Relaxed structures from a DFT study of the reaction H* + H* → H2(g) (recombinative desorption) at neighbouring atoms of two dimers in one row (Si-H and Sn-H) on otherwise clean Si(001)-2×1

They can include metastable forms and reference structures, such as a clean host or a free molecule. Learned potentials proposed many of the starting structures, and made any amorphous part.

A slab (H34Si111Sn), relaxed in r2SCAN+rVV10 with the first 64 atoms held:
146
Lattice="15.3748 0 0 0 15.3748 0 0 0 22.5" pbc="T T F"
H 1.922 0.789 6
H 5.766 0.789 6
H 9.609 0.789 6
H 13.453 0.789 6
H 1.922 3.055 6
H 5.766 3.055 6
H 9.609 3.055 6
H 13.453 3.055 6
H 1.922 4.633 6
H 5.766 4.633 6
H 9.609 4.633 6
H 13.453 4.633 6
H 1.922 6.899 6
H 5.766 6.899 6
H 9.609 6.899 6
H 13.453 6.899 6
H 1.922 8.476 6
H 5.766 8.476 6
H 9.609 8.476 6
H 13.453 8.476 6
H 1.922 10.742 6
H 5.766 10.742 6
H 9.609 10.742 6
H 13.453 10.742 6
H 1.922 12.32 6
H 5.766 12.32 6
H 9.609 12.32 6
H 13.453 12.32 6
H 1.922 14.586 6
H 5.766 14.586 6
H 9.609 14.586 6
H 13.453 14.586 6
Si 1.922 1.922 6.968
Si 5.766 1.922 6.968
Si 9.609 1.922 6.968
Si 13.453 1.922 6.968
Si 1.922 5.766 6.968
Si 5.766 5.766 6.968
Si 9.609 5.766 6.968
Si 13.453 5.766 6.968
Si 1.922 9.609 6.968
Si 5.766 9.609 6.968
Si 9.609 9.609 6.968
Si 13.453 9.609 6.968
Si 1.922 13.453 6.968
Si 5.766 13.453 6.968
Si 9.609 13.453 6.968
Si 13.453 13.453 6.968
Si 0 1.922 8.327
Si 3.844 1.922 8.327
Si 7.687 1.922 8.327
Si 11.531 1.922 8.327
Si 0 5.766 8.327
Si 3.844 5.766 8.327
Si 7.687 5.766 8.327
Si 11.531 5.766 8.327
Si 0 9.609 8.327
Si 3.844 9.609 8.327
Si 7.687 9.609 8.327
Si 11.531 9.609 8.327
Si 0 13.453 8.327
Si 3.844 13.453 8.327
Si 7.687 13.453 8.327
Si 11.531 13.453 8.327
Si 3.862 0.001 9.685
Si 11.544 0.002 9.688
Si 15.312 0.002 9.679
Si 3.897 3.841 9.672
Si 7.666 3.846 9.682
Si 11.591 3.845 9.681
Si 15.357 3.842 9.679
Si 3.858 7.686 9.678
Si 7.632 7.691 9.684
Si 11.552 7.689 9.681
Si 15.316 7.687 9.675
Si 3.91 11.533 9.681
Si 7.68 11.525 9.702
Si 11.582 11.527 9.697
Si 15.36 11.533 9.682
Si 7.633 15.373 9.69
Si 1.949 3.841 10.936
Si 9.634 3.84 10.941
Si 1.892 7.689 10.937
Si 9.591 7.712 10.946
Si 1.955 11.535 10.937
Si 1.89 15.373 10.939
Si 9.641 11.52 10.997
Si 9.585 15.355 10.963
Si 13.427 0.005 11.132
Si 5.778 3.829 11.121
Si 13.483 3.838 11.131
Si 5.733 7.69 11.127
Si 13.433 7.691 11.128
Si 5.791 11.542 11.145
Si 13.484 11.544 11.135
Si 5.737 15.369 11.141
Si 9.614 5.781 12.243
Si 1.918 1.921 12.264
Si 9.61 1.924 12.271
Si 1.918 5.765 12.259
Si 1.92 9.611 12.261
Si 9.593 9.58 12.342
Si 9.587 13.45 12.318
Si 1.92 13.454 12.271
Si 5.757 1.922 12.544
Si 13.451 1.923 12.547
Si 5.723 5.751 12.508
Si 13.472 5.763 12.523
Si 5.737 9.607 12.532
Si 13.471 9.614 12.526
Si 13.447 13.469 12.543
Si 5.774 13.462 12.566
Si 7.755 5.754 13.726
Si 0.103 1.814 13.8
Si 7.78 1.815 13.802
Si 3.731 2.029 13.8
Si 11.424 2.027 13.801
Si 3.724 5.654 13.8
Si 11.447 5.667 13.761
Si 0.108 5.871 13.796
Si 0.109 9.508 13.793
Si 7.739 9.566 13.789
Si 3.727 9.723 13.801
Si 11.493 9.781 13.833
Si 3.738 13.347 13.802
Si 11.439 13.353 13.82
Si 0.098 13.565 13.799
Si 7.793 13.578 13.815
Si 10.524 -0.001 14.53
Si 0.99 3.841 14.534
Si 8.707 3.8 14.517
Si 2.848 7.691 14.528
Si 10.727 7.729 14.531
Si 0.984 11.538 14.536
Si 2.847 15.373 14.535
Si 8.382 7.644 14.945
Si 8.303 0.024 15.243
Si 10.925 3.863 15.248
Si 0.624 0.001 15.26
Si 3.214 3.841 15.265
Si 0.624 7.69 15.252
Si 3.209 11.536 15.264
Sn 8.469 11.552 15.266
Si 11.14 11.563 15.353
H 8.034 7.598 16.393
H 7.716 11.504 16.812

A slab (H34Si111Sn), relaxed in r2SCAN+rVV10 with the first 64 atoms held:
146
Lattice="15.3748 0 0 0 15.3748 0 0 0 25" pbc="T T F"
H 1.922 0.789 6
H 5.766 0.789 6
H 9.609 0.789 6
H 13.453 0.789 6
H 1.922 3.055 6
H 5.766 3.055 6
H 9.609 3.055 6
H 13.453 3.055 6
H 1.922 4.633 6
H 5.766 4.633 6
H 9.609 4.633 6
H 13.453 4.633 6
H 1.922 6.899 6
H 5.766 6.899 6
H 9.609 6.899 6
H 13.453 6.899 6
H 1.922 8.476 6
H 5.766 8.476 6
H 9.609 8.476 6
H 13.453 8.476 6
H 1.922 10.742 6
H 5.766 10.742 6
H 9.609 10.742 6
H 13.453 10.742 6
H 1.922 12.32 6
H 5.766 12.32 6
H 9.609 12.32 6
H 13.453 12.32 6
H 1.922 14.586 6
H 5.766 14.586 6
H 9.609 14.586 6
H 13.453 14.586 6
Si 1.922 1.922 6.968
Si 5.766 1.922 6.968
Si 9.609 1.922 6.968
Si 13.453 1.922 6.968
Si 1.922 5.766 6.968
Si 5.766 5.766 6.968
Si 9.609 5.766 6.968
Si 13.453 5.766 6.968
Si 1.922 9.609 6.968
Si 5.766 9.609 6.968
Si 9.609 9.609 6.968
Si 13.453 9.609 6.968
Si 1.922 13.453 6.968
Si 5.766 13.453 6.968
Si 9.609 13.453 6.968
Si 13.453 13.453 6.968
Si 0 1.922 8.327
Si 3.844 1.922 8.327
Si 7.687 1.922 8.327
Si 11.531 1.922 8.327
Si 0 5.766 8.327
Si 3.844 5.766 8.327
Si 7.687 5.766 8.327
Si 11.531 5.766 8.327
Si 0 9.609 8.327
Si 3.844 9.609 8.327
Si 7.687 9.609 8.327
Si 11.531 9.609 8.327
Si 0 13.453 8.327
Si 3.844 13.453 8.327
Si 7.687 13.453 8.327
Si 11.531 13.453 8.327
Si 3.861 0.001 9.685
Si 11.544 0.002 9.689
Si 15.312 0.002 9.679
Si 3.897 3.841 9.671
Si 7.666 3.846 9.682
Si 11.592 3.845 9.681
Si 15.358 3.842 9.68
Si 3.857 7.686 9.678
Si 7.632 7.691 9.684
Si 11.553 7.689 9.681
Si 15.316 7.687 9.675
Si 3.91 11.533 9.681
Si 7.68 11.525 9.702
Si 11.582 11.527 9.697
Si 15.36 11.533 9.682
Si 7.632 15.373 9.69
Si 1.949 3.84 10.937
Si 9.636 3.84 10.941
Si 1.892 7.689 10.937
Si 9.592 7.714 10.945
Si 1.955 11.536 10.937
Si 1.89 15.373 10.939
Si 9.641 11.52 10.997
Si 9.585 15.355 10.964
Si 13.427 0.005 11.133
Si 5.777 3.83 11.119
Si 13.483 3.837 11.133
Si 5.733 7.69 11.126
Si 13.433 7.691 11.128
Si 5.79 11.542 11.144
Si 13.484 11.544 11.136
Si 5.736 15.369 11.14
Si 9.615 5.783 12.241
Si 1.921 1.92 12.264
Si 9.61 1.924 12.273
Si 1.919 5.764 12.259
Si 1.92 9.612 12.26
Si 9.593 9.58 12.342
Si 9.586 13.45 12.317
Si 1.92 13.454 12.272
Si 5.755 1.923 12.542
Si 13.452 1.922 12.549
Si 5.723 5.751 12.507
Si 13.473 5.763 12.523
Si 5.737 9.608 12.531
Si 13.471 9.614 12.527
Si 13.446 13.469 12.544
Si 5.772 13.461 12.565
Si 7.754 5.755 13.722
Si 0.106 1.812 13.8
Si 7.777 1.816 13.8
Si 3.733 2.026 13.801
Si 11.424 2.026 13.803
Si 3.725 5.653 13.8
Si 11.445 5.67 13.76
Si 0.11 5.871 13.796
Si 0.11 9.508 13.792
Si 7.738 9.566 13.787
Si 3.726 9.723 13.8
Si 11.493 9.782 13.834
Si 3.738 13.347 13.803
Si 11.438 13.354 13.819
Si 0.099 13.566 13.8
Si 7.791 13.576 13.814
Si 10.52 0 14.531
Si 0.993 3.84 14.532
Si 8.703 3.8 14.515
Si 2.85 7.69 14.528
Si 10.724 7.731 14.531
Si 0.985 11.539 14.536
Si 2.847 15.372 14.537
Si 8.379 7.643 14.944
Si 8.298 0.023 15.238
Si 10.919 3.865 15.244
Si 0.624 0.001 15.264
Si 3.216 3.84 15.264
Si 0.625 7.69 15.251
Si 3.209 11.535 15.264
Sn 8.467 11.55 15.265
Si 11.138 11.565 15.352
H 8.025 7.596 16.39
H 7.715 11.503 16.811

A slab (H32Si111Sn), relaxed in r2SCAN+rVV10 with the first 64 atoms held:
144
Lattice="15.3748 0 0 0 15.3748 0 0 0 25" pbc="T T F"
H 1.922 0.789 6
H 5.766 0.789 6
H 9.609 0.789 6
H 13.453 0.789 6
H 1.922 3.055 6
H 5.766 3.055 6
H 9.609 3.055 6
H 13.453 3.055 6
H 1.922 4.633 6
H 5.766 4.633 6
H 9.609 4.633 6
H 13.453 4.633 6
H 1.922 6.899 6
H 5.766 6.899 6
H 9.609 6.899 6
H 13.453 6.899 6
H 1.922 8.476 6
H 5.766 8.476 6
H 9.609 8.476 6
H 13.453 8.476 6
H 1.922 10.742 6
H 5.766 10.742 6
H 9.609 10.742 6
H 13.453 10.742 6
H 1.922 12.32 6
H 5.766 12.32 6
H 9.609 12.32 6
H 13.453 12.32 6
H 1.922 14.586 6
H 5.766 14.586 6
H 9.609 14.586 6
H 13.453 14.586 6
Si 1.922 1.922 6.968
Si 5.766 1.922 6.968
Si 9.609 1.922 6.968
Si 13.453 1.922 6.968
Si 1.922 5.766 6.968
Si 5.766 5.766 6.968
Si 9.609 5.766 6.968
Si 13.453 5.766 6.968
Si 1.922 9.609 6.968
Si 5.766 9.609 6.968
Si 9.609 9.609 6.968
Si 13.453 9.609 6.968
Si 1.922 13.453 6.968
Si 5.766 13.453 6.968
Si 9.609 13.453 6.968
Si 13.453 13.453 6.968
Si 0 1.922 8.327
Si 3.844 1.922 8.327
Si 7.687 1.922 8.327
Si 11.531 1.922 8.327
Si 0 5.766 8.327
Si 3.844 5.766 8.327
Si 7.687 5.766 8.327
Si 11.531 5.766 8.327
Si 0 9.609 8.327
Si 3.844 9.609 8.327
Si 7.687 9.609 8.327
Si 11.531 9.609 8.327
Si 0 13.453 8.327
Si 3.844 13.453 8.327
Si 7.687 13.453 8.327
Si 11.531 13.453 8.327
Si 3.905 0.004 9.676
Si 15.361 0.002 9.681
Si 3.856 3.844 9.684
Si 7.618 3.844 9.68
Si 11.545 3.844 9.685
Si 15.308 3.844 9.68
Si 3.905 7.684 9.676
Si 7.678 7.69 9.693
Si 11.588 7.69 9.688
Si 15.36 7.686 9.681
Si 3.865 11.531 9.685
Si 7.626 11.531 9.684
Si 11.55 11.531 9.684
Si 15.315 11.531 9.678
Si 7.678 15.372 9.693
Si 11.588 15.372 9.688
Si 1.954 0.002 10.938
Si 1.887 3.844 10.938
Si 9.571 3.844 10.936
Si 1.954 7.685 10.937
Si 1.894 11.531 10.937
Si 9.584 11.531 10.942
Si 9.642 7.709 10.971
Si 9.642 15.354 10.971
Si 5.787 0.008 11.131
Si 13.485 0.007 11.133
Si 5.731 3.844 11.139
Si 13.423 3.844 11.14
Si 5.787 7.679 11.131
Si 13.485 7.681 11.133
Si 5.74 11.531 11.145
Si 13.431 11.531 11.133
Si 1.921 1.923 12.267
Si 9.602 1.924 12.273
Si 1.921 5.765 12.266
Si 9.602 5.764 12.273
Si 1.923 9.608 12.262
Si 9.601 9.643 12.306
Si 9.601 13.42 12.306
Si 1.924 13.454 12.262
Si 5.762 1.926 12.548
Si 13.454 1.923 12.548
Si 5.762 5.761 12.549
Si 13.454 5.764 12.548
Si 5.757 9.592 12.535
Si 13.468 9.604 12.53
Si 5.758 13.47 12.536
Si 13.469 13.458 12.53
Si 3.735 1.818 13.804
Si 11.427 1.822 13.801
Si 0.105 2.031 13.802
Si 7.784 2.053 13.813
Si 7.784 5.631 13.813
Si 0.106 5.655 13.802
Si 3.734 5.871 13.803
Si 11.427 5.867 13.801
Si 3.737 9.497 13.796
Si 11.46 9.517 13.799
Si 0.11 9.713 13.796
Si 7.758 9.664 13.809
Si 0.111 13.347 13.795
Si 7.759 13.395 13.81
Si 11.46 13.547 13.798
Si 3.737 13.565 13.796
Si 0.992 0.001 14.533
Si 8.673 0.029 14.495
Si 2.846 3.844 14.542
Si 10.537 3.844 14.544
Si 0.992 7.684 14.535
Si 8.673 7.655 14.495
Si 2.858 11.531 14.526
Si 10.673 11.532 14.63
Si 10.892 7.693 15.236
Si 10.893 15.371 15.237
Si 3.214 0.001 15.26
Si 0.621 3.843 15.266
Si 8.313 3.842 15.285
Si 3.215 7.687 15.261
Si 0.633 11.53 15.251
Sn 8.206 11.529 15.685

A slab (H32Si111Sn), relaxed in r2SCAN+rVV10 with the first 64 atoms held:
144
Lattice="15.3748 0 0 0 15.3748 0 0 0 25" pbc="T T F"
H 1.922 0.789 6
H 5.766 0.789 6
H 9.609 0.789 6
H 13.453 0.789 6
H 1.922 3.055 6
H 5.766 3.055 6
H 9.609 3.055 6
H 13.453 3.055 6
H 1.922 4.633 6
H 5.766 4.633 6
H 9.609 4.633 6
H 13.453 4.633 6
H 1.922 6.899 6
H 5.766 6.899 6
H 9.609 6.899 6
H 13.453 6.899 6
H 1.922 8.476 6
H 5.766 8.476 6
H 9.609 8.476 6
H 13.453 8.476 6
H 1.922 10.742 6
H 5.766 10.742 6
H 9.609 10.742 6
H 13.453 10.742 6
H 1.922 12.32 6
H 5.766 12.32 6
H 9.609 12.32 6
H 13.453 12.32 6
H 1.922 14.586 6
H 5.766 14.586 6
H 9.609 14.586 6
H 13.453 14.586 6
Si 1.922 1.922 6.968
Si 5.766 1.922 6.968
Si 9.609 1.922 6.968
Si 13.453 1.922 6.968
Si 1.922 5.766 6.968
Si 5.766 5.766 6.968
Si 9.609 5.766 6.968
Si 13.453 5.766 6.968
Si 1.922 9.609 6.968
Si 5.766 9.609 6.968
Si 9.609 9.609 6.968
Si 13.453 9.609 6.968
Si 1.922 13.453 6.968
Si 5.766 13.453 6.968
Si 9.609 13.453 6.968
Si 13.453 13.453 6.968
Si 0 1.922 8.327
Si 3.844 1.922 8.327
Si 7.687 1.922 8.327
Si 11.531 1.922 8.327
Si 0 5.766 8.327
Si 3.844 5.766 8.327
Si 7.687 5.766 8.327
Si 11.531 5.766 8.327
Si 0 9.609 8.327
Si 3.844 9.609 8.327
Si 7.687 9.609 8.327
Si 11.531 9.609 8.327
Si 0 13.453 8.327
Si 3.844 13.453 8.327
Si 7.687 13.453 8.327
Si 11.531 13.453 8.327
Si 3.856 0.002 9.68
Si 11.549 -0.001 9.686
Si 15.312 0.001 9.679
Si 3.905 3.844 9.678
Si 7.671 3.844 9.683
Si 11.6 3.844 9.677
Si 15.359 3.844 9.684
Si 3.856 7.685 9.68
Si 7.629 7.69 9.687
Si 11.549 7.688 9.686
Si 15.312 7.686 9.679
Si 3.911 11.531 9.686
Si 7.673 11.531 9.689
Si 11.588 11.531 9.691
Si 15.356 11.531 9.684
Si 7.629 15.372 9.687
Si 1.889 0.001 10.939
Si 1.953 3.844 10.94
Si 9.645 3.844 10.929
Si 1.889 7.687 10.939
Si 1.952 11.532 10.939
Si 9.585 7.694 10.953
Si 9.633 11.531 10.962
Si 9.585 15.367 10.954
Si 5.731 0.006 11.132
Si 13.429 0.004 11.135
Si 5.789 3.844 11.133
Si 13.484 3.844 11.14
Si 5.731 7.681 11.132
Si 13.429 7.683 11.135
Si 13.48 11.531 11.143
Si 5.8 11.531 11.151
Si 1.922 1.922 12.266
Si 9.616 1.928 12.26
Si 1.922 5.766 12.267
Si 9.616 5.759 12.261
Si 1.919 9.609 12.265
Si 9.608 9.609 12.3
Si 1.919 13.453 12.265
Si 9.608 13.452 12.301
Si 5.76 1.927 12.542
Si 13.455 1.923 12.547
Si 5.761 5.76 12.542
Si 13.455 5.765 12.547
Si 5.752 9.594 12.546
Si 13.453 9.6 12.542
Si 5.751 13.468 12.545
Si 13.453 13.462 12.542
Si 0.106 1.814 13.801
Si 7.793 1.848 13.783
Si 3.736 2.031 13.804
Si 11.428 2.029 13.798
Si 3.737 5.658 13.804
Si 11.429 5.66 13.798
Si 7.793 5.84 13.784
Si 0.106 5.872 13.802
Si 7.767 9.384 13.787
Si 0.103 9.5 13.799
Si 3.729 9.714 13.801
Si 11.449 9.73 13.829
Si 3.73 13.35 13.803
Si 11.45 13.333 13.83
Si 0.103 13.562 13.799
Si 7.766 13.676 13.789
Si 2.849 0.004 14.54
Si 0.992 3.843 14.535
Si 8.693 3.844 14.519
Si 2.849 7.685 14.539
Si 10.54 7.692 14.524
Si 0.986 11.53 14.534
Si 10.539 15.371 14.521
Sn 8.69 11.53 14.836
Si 0.625 0 15.261
Si 8.316 0.069 15.251
Si 3.215 3.845 15.263
Si 10.914 3.844 15.266
Si 8.316 7.618 15.253
Si 0.625 7.686 15.261
Si 3.212 11.532 15.26
Si 11.253 11.531 15.401

A slab (H36Si111Sn), relaxed in r2SCAN+rVV10 with the first 64 atoms held:
148
Lattice="15.3748 0 0 0 15.3748 0 0 0 25" pbc="T T F"
H 1.922 0.789 6
H 5.766 0.789 6
H 9.609 0.789 6
H 13.453 0.789 6
H 1.922 3.055 6
H 5.766 3.055 6
H 9.609 3.055 6
H 13.453 3.055 6
H 1.922 4.633 6
H 5.766 4.633 6
H 9.609 4.633 6
H 13.453 4.633 6
H 1.922 6.899 6
H 5.766 6.899 6
H 9.609 6.899 6
H 13.453 6.899 6
H 1.922 8.476 6
H 5.766 8.476 6
H 9.609 8.476 6
H 13.453 8.476 6
H 1.922 10.742 6
H 5.766 10.742 6
H 9.609 10.742 6
H 13.453 10.742 6
H 1.922 12.32 6
H 5.766 12.32 6
H 9.609 12.32 6
H 13.453 12.32 6
H 1.922 14.586 6
H 5.766 14.586 6
H 9.609 14.586 6
H 13.453 14.586 6
Si 1.922 1.922 6.968
Si 5.766 1.922 6.968
Si 9.609 1.922 6.968
Si 13.453 1.922 6.968
Si 1.922 5.766 6.968
Si 5.766 5.766 6.968
Si 9.609 5.766 6.968
Si 13.453 5.766 6.968
Si 1.922 9.609 6.968
Si 5.766 9.609 6.968
Si 9.609 9.609 6.968
Si 13.453 9.609 6.968
Si 1.922 13.453 6.968
Si 5.766 13.453 6.968
Si 9.609 13.453 6.968
Si 13.453 13.453 6.968
Si 0 1.922 8.327
Si 3.844 1.922 8.327
Si 7.687 1.922 8.327
Si 11.531 1.922 8.327
Si 0 5.766 8.327
Si 3.844 5.766 8.327
Si 7.687 5.766 8.327
Si 11.531 5.766 8.327
Si 0 9.609 8.327
Si 3.844 9.609 8.327
Si 7.687 9.609 8.327
Si 11.531 9.609 8.327
Si 0 13.453 8.327
Si 3.844 13.453 8.327
Si 7.687 13.453 8.327
Si 11.531 13.453 8.327
Si 3.862 0.002 9.683
Si 11.545 0.001 9.687
Si 15.317 0.003 9.677
Si 3.902 3.842 9.676
Si 7.674 3.842 9.685
Si 11.592 3.844 9.684
Si 15.354 3.844 9.687
Si 3.86 7.685 9.68
Si 7.641 7.691 9.687
Si 11.556 7.688 9.681
Si 15.317 7.685 9.676
Si 3.905 11.532 9.683
Si 7.663 11.531 9.685
Si 11.575 11.529 9.693
Si 15.352 11.531 9.685
Si 7.635 15.373 9.691
Si 1.893 0.002 10.939
Si 1.951 3.844 10.939
Si 9.64 3.848 10.949
Si 1.893 7.686 10.938
Si 1.949 11.533 10.939
Si 9.6 7.707 10.953
Si 9.615 11.52 10.963
Si 9.588 15.362 10.967
Si 5.737 0.002 11.138
Si 13.432 0.013 11.127
Si 5.787 3.835 11.126
Si 13.478 3.847 11.145
Si 5.74 7.682 11.126
Si 13.437 7.678 11.129
Si 5.789 11.536 11.145
Si 13.471 11.53 11.139
Si 1.925 1.923 12.266
Si 9.615 1.924 12.283
Si 1.923 5.765 12.266
Si 9.648 5.777 12.256
Si 1.92 9.61 12.262
Si 9.605 9.613 12.3
Si 9.57 13.436 12.293
Si 1.923 13.455 12.266
Si 5.763 1.926 12.548
Si 5.75 5.754 12.524
Si 5.75 9.596 12.532
Si 13.46 9.596 12.532
Si 13.467 13.47 12.525
Si 13.454 1.923 12.552
Si 13.447 5.766 12.554
Si 5.763 13.466 12.552
Si 7.793 5.768 13.738
Si 0.11 1.817 13.801
Si 7.789 1.836 13.811
Si 3.737 2.029 13.805
Si 11.435 2.041 13.824
Si 3.738 5.654 13.801
Si 11.412 5.709 13.798
Si 0.105 5.873 13.797
Si 0.105 9.497 13.795
Si 7.77 9.512 13.767
Si 11.437 9.604 13.779
Si 3.733 9.716 13.795
Si 3.737 13.351 13.801
Si 11.44 13.427 13.764
Si 0.106 13.565 13.799
Si 7.78 13.598 13.805
Si 2.852 0.001 14.54
Si 10.493 0.043 14.546
Si 0.994 3.847 14.534
Si 8.738 3.812 14.533
Si 2.855 7.686 14.532
Si 0.985 11.53 14.527
Si 8.437 7.633 14.994
Si 10.843 7.664 14.988
Si 10.966 11.522 15.059
Sn 8.346 11.54 15.234
Si 0.626 0.003 15.261
Si 8.274 0.033 15.251
Si 3.218 3.843 15.265
Si 10.949 3.874 15.255
Si 0.632 7.685 15.256
Si 3.21 11.532 15.253
H 7.876 7.615 16.376
H 11.355 7.675 16.39
H 11.675 11.548 16.37
H 7.75 11.504 16.841

A slab (H34Si111Sn), relaxed in r2SCAN+rVV10 with the first 64 atoms held:
146
Lattice="15.3748 0 0 0 15.3748 0 0 0 25" pbc="T T F"
H 1.922 0.789 6
H 5.766 0.789 6
H 9.609 0.789 6
H 13.453 0.789 6
H 1.922 3.055 6
H 5.766 3.055 6
H 9.609 3.055 6
H 13.453 3.055 6
H 1.922 4.633 6
H 5.766 4.633 6
H 9.609 4.633 6
H 13.453 4.633 6
H 1.922 6.899 6
H 5.766 6.899 6
H 9.609 6.899 6
H 13.453 6.899 6
H 1.922 8.476 6
H 5.766 8.476 6
H 9.609 8.476 6
H 13.453 8.476 6
H 1.922 10.742 6
H 5.766 10.742 6
H 9.609 10.742 6
H 13.453 10.742 6
H 1.922 12.32 6
H 5.766 12.32 6
H 9.609 12.32 6
H 13.453 12.32 6
H 1.922 14.586 6
H 5.766 14.586 6
H 9.609 14.586 6
H 13.453 14.586 6
Si 1.922 1.922 6.968
Si 5.766 1.922 6.968
Si 9.609 1.922 6.968
Si 13.453 1.922 6.968
Si 1.922 5.766 6.968
Si 5.766 5.766 6.968
Si 9.609 5.766 6.968
Si 13.453 5.766 6.968
Si 1.922 9.609 6.968
Si 5.766 9.609 6.968
Si 9.609 9.609 6.968
Si 13.453 9.609 6.968
Si 1.922 13.453 6.968
Si 5.766 13.453 6.968
Si 9.609 13.453 6.968
Si 13.453 13.453 6.968
Si 0 1.922 8.327
Si 3.844 1.922 8.327
Si 7.687 1.922 8.327
Si 11.531 1.922 8.327
Si 0 5.766 8.327
Si 3.844 5.766 8.327
Si 7.687 5.766 8.327
Si 11.531 5.766 8.327
Si 0 9.609 8.327
Si 3.844 9.609 8.327
Si 7.687 9.609 8.327
Si 11.531 9.609 8.327
Si 0 13.453 8.327
Si 3.844 13.453 8.327
Si 7.687 13.453 8.327
Si 11.531 13.453 8.327
Si 3.861 0.002 9.682
Si 11.544 0 9.687
Si 15.317 0.003 9.675
Si 3.9 3.841 9.674
Si 7.67 3.843 9.683
Si 11.59 3.845 9.684
Si 15.355 3.843 9.685
Si 3.861 7.685 9.679
Si 7.645 7.692 9.692
Si 11.555 7.689 9.683
Si 15.318 7.685 9.676
Si 3.906 11.533 9.682
Si 7.667 11.531 9.689
Si 11.573 11.529 9.695
Si 15.354 11.531 9.683
Si 7.632 15.373 9.688
Si 1.892 0.001 10.938
Si 1.951 3.843 10.938
Si 9.635 3.85 10.947
Si 1.894 7.686 10.938
Si 1.95 11.533 10.937
Si 9.605 7.712 10.965
Si 9.618 11.525 10.976
Si 9.585 15.363 10.963
Si 5.735 0.002 11.136
Si 13.432 0.012 11.124
Si 5.783 3.833 11.123
Si 13.479 3.844 11.142
Si 5.739 7.682 11.125
Si 13.438 7.676 11.129
Si 5.79 11.537 11.144
Si 13.474 11.53 11.136
Si 1.923 1.922 12.265
Si 9.611 1.926 12.274
Si 1.922 5.764 12.265
Si 9.645 5.778 12.261
Si 1.922 9.609 12.261
Si 9.601 9.617 12.323
Si 9.566 13.445 12.301
Si 1.921 13.454 12.264
Si 5.762 1.925 12.547
Si 13.455 1.921 12.549
Si 5.746 5.751 12.519
Si 13.453 5.763 12.55
Si 5.745 9.597 12.53
Si 13.474 9.597 12.527
Si 13.473 13.469 12.521
Si 5.761 13.468 12.552
Si 7.784 5.765 13.735
Si 0.108 1.814 13.802
Si 7.788 1.83 13.806
Si 3.736 2.029 13.803
Si 11.431 2.031 13.809
Si 3.737 5.653 13.801
Si 11.423 5.689 13.794
Si 0.107 5.87 13.798
Si 0.112 9.495 13.797
Si 7.755 9.512 13.776
Si 11.467 9.611 13.789
Si 3.732 9.716 13.796
Si 3.734 13.349 13.798
Si 11.454 13.423 13.768
Si 0.108 13.565 13.8
Si 7.774 13.61 13.808
Si 2.849 0.001 14.538
Si 10.498 0.032 14.538
Si 0.995 3.842 14.533
Si 8.732 3.808 14.524
Si 2.855 7.684 14.531
Si 0.985 11.53 14.53
Si 10.82 7.658 14.907
Si 8.43 7.628 14.989
Si 10.946 11.527 15.034
Si 10.942 3.857 15.248
Sn 8.324 11.546 15.234
Si 0.625 0.002 15.265
Si 8.282 0.037 15.26
Si 3.218 3.841 15.265
Si 0.633 7.682 15.259
Si 3.21 11.533 15.254
H 7.889 7.604 16.378
H 7.746 11.516 16.847
